Relaxed structures from a DFT study of Si3Ge (P-4m2) with Bi on 0.694% of the Si sites (2.5×10²⁰ cm⁻³); ordered alloy, periodic array of neutral dopants, site beside 2 Si and 2 Ge, at the undoped r2SCAN lattice

They can include metastable forms, forms that only their symmetry keeps from distorting, and reference structures, such as a clean host or a free molecule. Many lattices were held, and may come from another functional.

A doped cell (1 Bi, 48 Ge and 143 Si atoms), relaxed in r2SCAN on the undoped crystal's lattice:
192
Lattice="15.5421 0 0 0 15.5421 0 0 0 16.4779" pbc="T T T"
Ge 3.891 3.894 0.003
Ge 7.771 3.889 -0.001
Ge 11.651 3.894 0.003
Ge 3.887 7.774 -0.001
Ge 7.771 7.772 0
Ge 11.655 7.774 -0.001
Ge 3.887 11.654 -0.001
Ge 7.771 11.656 0
Ge 11.655 11.654 -0.001
Ge 3.891 15.534 0.003
Ge 7.771 15.539 -0.001
Ge 11.651 15.534 0.003
Bi 0 1.943 1.389
Si 3.944 1.943 1.394
Si 7.771 1.943 1.399
Si 11.598 1.943 1.394
Si 3.892 5.834 1.404
Si 7.771 5.83 1.403
Si 11.65 5.834 1.404
Si 0 5.883 1.419
Si 0 9.714 1.41
Si 3.887 9.714 1.405
Si 7.771 9.714 1.404
Si 11.655 9.714 1.405
Si 0 13.545 1.419
Si 3.892 13.593 1.404
Si 7.771 13.597 1.403
Si 11.65 13.593 1.404
Si 1.953 5.832 2.747
Si 5.831 5.829 2.748
Si 9.711 5.829 2.748
Si 13.589 5.832 2.747
Si 1.946 9.714 2.747
Si 5.829 9.714 2.746
Si 9.713 9.714 2.746
Si 13.596 9.714 2.747
Si 1.953 13.595 2.747
Si 5.831 13.598 2.748
Si 9.711 13.598 2.748
Si 13.589 13.595 2.747
Si 5.855 1.943 2.757
Si 9.687 1.943 2.757
Si 2.155 1.943 2.898
Si 13.387 1.943 2.898
Si 1.968 3.922 4.136
Si 5.832 3.89 4.093
Si 9.71 3.89 4.093
Si 13.574 3.922 4.136
Si 1.945 7.773 4.092
Si 5.828 7.772 4.087
Si 9.714 7.772 4.087
Si 13.597 7.773 4.092
Si 1.945 11.654 4.092
Si 5.828 11.656 4.087
Si 9.714 11.656 4.087
Si 13.597 11.654 4.092
Si 1.968 15.506 4.136
Si 5.832 15.537 4.093
Si 9.71 15.537 4.093
Si 13.574 15.506 4.136
Ge 0 0.003 5.506
Ge 0 3.883 5.506
Ge 3.91 3.902 5.527
Ge 7.771 3.889 5.497
Ge 11.632 3.902 5.527
Ge 0 7.771 5.49
Ge 3.889 7.773 5.495
Ge 7.771 7.77 5.487
Ge 11.653 7.773 5.495
Ge 0 11.657 5.49
Ge 3.889 11.655 5.495
Ge 7.771 11.658 5.487
Ge 11.653 11.655 5.495
Ge 3.91 15.526 5.527
Ge 7.771 15.539 5.497
Ge 11.632 15.526 5.527
Si 0 1.943 6.908
Si 3.891 1.943 6.907
Si 7.771 1.943 6.895
Si 11.651 1.943 6.907
Si 0 5.833 6.9
Si 3.896 5.845 6.917
Si 7.771 5.833 6.897
Si 11.646 5.845 6.917
Si 0 9.714 6.893
Si 3.888 9.714 6.898
Si 7.771 9.714 6.885
Si 11.654 9.714 6.898
Si 0 13.594 6.9
Si 3.896 13.583 6.917
Si 7.771 13.595 6.897
Si 11.646 13.583 6.917
Si 1.946 1.943 8.244
Si 5.834 1.943 8.244
Si 9.708 1.943 8.244
Si 13.596 1.943 8.244
Si 1.943 5.832 8.242
Si 5.838 5.835 8.25
Si 9.704 5.835 8.25
Si 13.599 5.832 8.242
Si 1.942 9.714 8.234
Si 5.836 9.714 8.232
Si 9.706 9.714 8.232
Si 13.6 9.714 8.234
Si 1.943 13.596 8.242
Si 5.838 13.593 8.25
Si 9.704 13.593 8.25
Si 13.599 13.596 8.242
Si 5.835 -0.001 9.583
Si 9.707 -0.001 9.583
Si 1.944 3.887 9.581
Si 5.835 3.887 9.583
Si 9.707 3.887 9.583
Si 13.598 3.887 9.581
Si 1.943 7.776 9.58
Si 5.839 7.78 9.581
Si 9.703 7.78 9.581
Si 13.599 7.776 9.58
Si 5.839 11.648 9.581
Si 9.703 11.648 9.581
Si 1.943 11.652 9.58
Si 13.599 11.652 9.58
Si 1.944 15.54 9.581
Si 13.598 15.54 9.581
Ge 7.771 0 10.994
Ge 0 3.89 10.981
Ge 3.889 3.888 10.98
Ge 7.771 3.885 10.994
Ge 11.653 3.888 10.98
Ge 0 7.777 10.983
Ge 3.893 7.781 10.971
Ge 7.771 7.777 10.996
Ge 11.649 7.781 10.971
Ge 3.893 11.646 10.971
Ge 11.649 11.646 10.971
Ge 0 11.65 10.983
Ge 7.771 11.651 10.996
Ge 0 15.538 10.981
Ge 3.889 15.54 10.98
Ge 11.653 15.54 10.98
Si 0 1.943 12.376
Si 3.89 1.943 12.381
Si 7.771 1.943 12.395
Si 11.652 1.943 12.381
Si 0 5.833 12.381
Si 3.902 5.841 12.367
Si 7.771 5.83 12.392
Si 11.64 5.841 12.367
Si 0 9.714 12.392
Si 3.888 9.714 12.387
Si 7.771 9.714 12.401
Si 11.654 9.714 12.387
Si 0 13.595 12.381
Si 3.902 13.587 12.367
Si 7.771 13.597 12.392
Si 11.64 13.587 12.367
Si 1.942 1.943 13.714
Si 5.826 1.943 13.733
Si 9.716 1.943 13.733
Si 13.6 1.943 13.714
Si 5.829 5.832 13.731
Si 9.713 5.832 13.731
Si 1.961 5.852 13.698
Si 13.581 5.852 13.698
Si 1.946 9.714 13.729
Si 5.826 9.714 13.735
Si 9.716 9.714 13.735
Si 13.596 9.714 13.729
Si 1.961 13.576 13.698
Si 5.829 13.596 13.731
Si 9.713 13.596 13.731
Si 13.581 13.576 13.698
Si 1.989 3.908 15.022
Si 13.553 3.908 15.022
Si 1.989 15.52 15.022
Si 13.553 15.52 15.022
Si 5.83 -0.002 15.071
Si 9.712 -0.002 15.071
Si 5.83 3.887 15.071
Si 9.712 3.887 15.071
Si 1.948 7.773 15.07
Si 5.828 7.772 15.075
Si 9.714 7.772 15.075
Si 13.594 7.773 15.07
Si 1.948 11.654 15.07
Si 5.828 11.656 15.075
Si 9.714 11.656 15.075
Si 13.594 11.654 15.07
Ge 0 4.113 16.309
Ge 0 15.315 16.309
Ge 0 7.796 16.468
Ge 0 11.631 16.468

A doped cell (1 Bi, 48 Ge and 143 Si atoms), relaxed in r2SCAN on the undoped crystal's lattice:
192
Lattice="15.5421 0 0 0 15.5421 0 0 0 16.4779" pbc="T T T"
Ge 7.772 7.772 0.001
Ge 11.655 7.772 0.001
Ge 7.772 11.656 0.001
Ge 11.655 11.656 0.001
Si 4.102 1.943 1.246
Si 15.325 1.943 1.246
Si 7.799 1.943 1.394
Si 11.629 1.943 1.394
Si 3.895 5.835 1.406
Si 7.774 5.83 1.403
Si 11.653 5.83 1.403
Si 15.533 5.835 1.406
Si 3.889 9.714 1.404
Si 7.772 9.714 1.404
Si 11.655 9.714 1.404
Si 15.538 9.714 1.404
Si 3.895 13.593 1.406
Si 7.774 13.597 1.403
Si 11.653 13.597 1.403
Si 15.533 13.593 1.406
Bi 1.943 1.943 2.746
Si 5.835 5.835 2.746
Si 9.714 5.831 2.747
Si 13.593 5.835 2.746
Si 1.943 5.887 2.735
Si 1.943 9.714 2.74
Si 5.831 9.714 2.746
Si 9.714 9.714 2.746
Si 13.597 9.714 2.746
Si 1.943 13.541 2.735
Si 5.835 13.593 2.746
Si 9.714 13.597 2.747
Si 13.593 13.593 2.746
Si 5.887 1.943 2.758
Si 9.714 1.943 2.752
Si 13.541 1.943 2.758
Si 5.835 3.895 4.087
Si 9.714 3.889 4.088
Si 13.593 3.895 4.087
Si 1.943 7.799 4.098
Si 5.83 7.774 4.09
Si 9.714 7.772 4.088
Si 13.597 7.774 4.09
Si 1.943 11.629 4.098
Si 5.83 11.653 4.09
Si 9.714 11.655 4.088
Si 13.597 11.653 4.09
Si 5.835 15.533 4.087
Si 9.714 15.538 4.088
Si 13.593 15.533 4.087
Si 1.943 4.102 4.247
Si 1.943 15.325 4.247
Ge 3.929 3.909 5.542
Ge 7.774 3.888 5.497
Ge 11.653 3.888 5.497
Ge 15.498 3.909 5.542
Ge 3.891 7.775 5.496
Ge 7.772 7.772 5.492
Ge 11.656 7.772 5.492
Ge 15.537 7.775 5.496
Ge 3.891 11.653 5.496
Ge 7.772 11.655 5.492
Ge 11.656 11.655 5.492
Ge 15.537 11.653 5.496
Ge 3.929 15.519 5.542
Ge 7.774 15.54 5.497
Ge 11.653 15.54 5.497
Ge 15.498 15.519 5.542
Si 0.002 1.943 6.912
Si 3.883 1.943 6.912
Si 7.77 1.943 6.895
Si 11.658 1.943 6.895
Si 7.773 5.833 6.898
Si 11.655 5.833 6.898
Si 3.902 5.854 6.929
Si 15.526 5.854 6.929
Si 3.888 9.714 6.902
Si 7.771 9.714 6.894
Si 11.657 9.714 6.894
Si 15.54 9.714 6.902
Si 3.902 13.574 6.929
Si 7.773 13.595 6.898
Si 11.655 13.595 6.898
Si 15.526 13.574 6.929
Si 5.833 1.943 8.244
Si 9.714 1.943 8.235
Si 13.595 1.943 8.244
Si 1.943 5.833 8.248
Si 9.714 5.83 8.238
Si 1.943 9.714 8.239
Si 5.832 9.714 8.241
Si 9.714 9.714 8.231
Si 13.596 9.714 8.241
Si 1.943 13.595 8.248
Si 9.714 13.597 8.238
Si 1.943 1.943 8.252
Si 5.844 5.84 8.258
Si 13.584 5.84 8.258
Si 5.844 13.588 8.258
Si 13.584 13.588 8.258
Si 9.714 0 9.576
Si 1.943 3.889 9.587
Si 5.832 3.887 9.585
Si 9.714 3.885 9.576
Si 13.596 3.887 9.585
Si 1.943 7.776 9.586
Si 5.835 7.78 9.592
Si 9.714 7.777 9.575
Si 13.592 7.78 9.592
Si 5.835 11.647 9.592
Si 13.592 11.647 9.592
Si 1.943 11.651 9.586
Si 9.714 11.651 9.575
Si 1.943 15.538 9.587
Si 5.832 15.54 9.585
Si 13.596 15.54 9.585
Ge 7.776 -0.001 10.984
Ge 11.651 -0.001 10.984
Ge 3.888 3.888 10.985
Ge 7.776 3.887 10.984
Ge 11.651 3.887 10.984
Ge 15.54 3.888 10.985
Ge -0.001 7.776 10.987
Ge 3.887 7.776 10.987
Ge 7.78 7.78 10.985
Ge 11.648 7.78 10.985
Ge 7.78 11.648 10.985
Ge 11.648 11.648 10.985
Ge -0.001 11.651 10.987
Ge 3.887 11.651 10.987
Ge 3.888 15.54 10.985
Ge 15.54 15.54 10.985
Si 3.889 1.943 12.384
Si 7.776 1.943 12.384
Si 11.651 1.943 12.384
Si 15.538 1.943 12.384
Si 3.887 5.832 12.386
Si 7.78 5.835 12.378
Si 11.647 5.835 12.378
Si 15.54 5.832 12.386
Si 0 9.714 12.395
Si 3.885 9.714 12.395
Si 7.777 9.714 12.396
Si 11.651 9.714 12.396
Si 3.887 13.596 12.386
Si 7.78 13.592 12.378
Si 11.647 13.592 12.378
Si 15.54 13.596 12.386
Si 1.943 1.943 13.719
Si 5.833 1.943 13.722
Si 9.714 1.943 13.732
Si 13.595 1.943 13.722
Si 1.943 5.833 13.726
Si 5.84 5.844 13.713
Si 9.714 5.832 13.73
Si 13.588 5.844 13.713
Si 1.943 9.714 13.735
Si 5.83 9.714 13.732
Si 9.714 9.714 13.74
Si 13.597 9.714 13.732
Si 1.943 13.595 13.726
Si 5.84 13.584 13.713
Si 9.714 13.596 13.73
Si 13.588 13.584 13.713
Si 5.854 3.902 15.041
Si 13.574 3.902 15.041
Si 5.854 15.526 15.041
Si 13.574 15.526 15.041
Si 1.943 0.002 15.058
Si 1.943 3.883 15.058
Si 9.714 3.888 15.069
Si 1.943 7.77 15.075
Si 5.833 7.773 15.073
Si 9.714 7.771 15.076
Si 13.595 7.773 15.073
Si 1.943 11.658 15.075
Si 5.833 11.655 15.073
Si 9.714 11.657 15.076
Si 13.595 11.655 15.073
Si 9.714 15.54 15.069
Ge 3.909 3.929 16.428
Ge 15.519 3.929 16.428
Ge 3.909 15.498 16.428
Ge 15.519 15.498 16.428
Ge 7.775 3.891 16.475
Ge 11.653 3.891 16.475
Ge 3.888 7.774 16.474
Ge 15.54 7.774 16.474
Ge 3.888 11.653 16.474
Ge 15.54 11.653 16.474
Ge 7.775 15.537 16.475
Ge 11.653 15.537 16.475
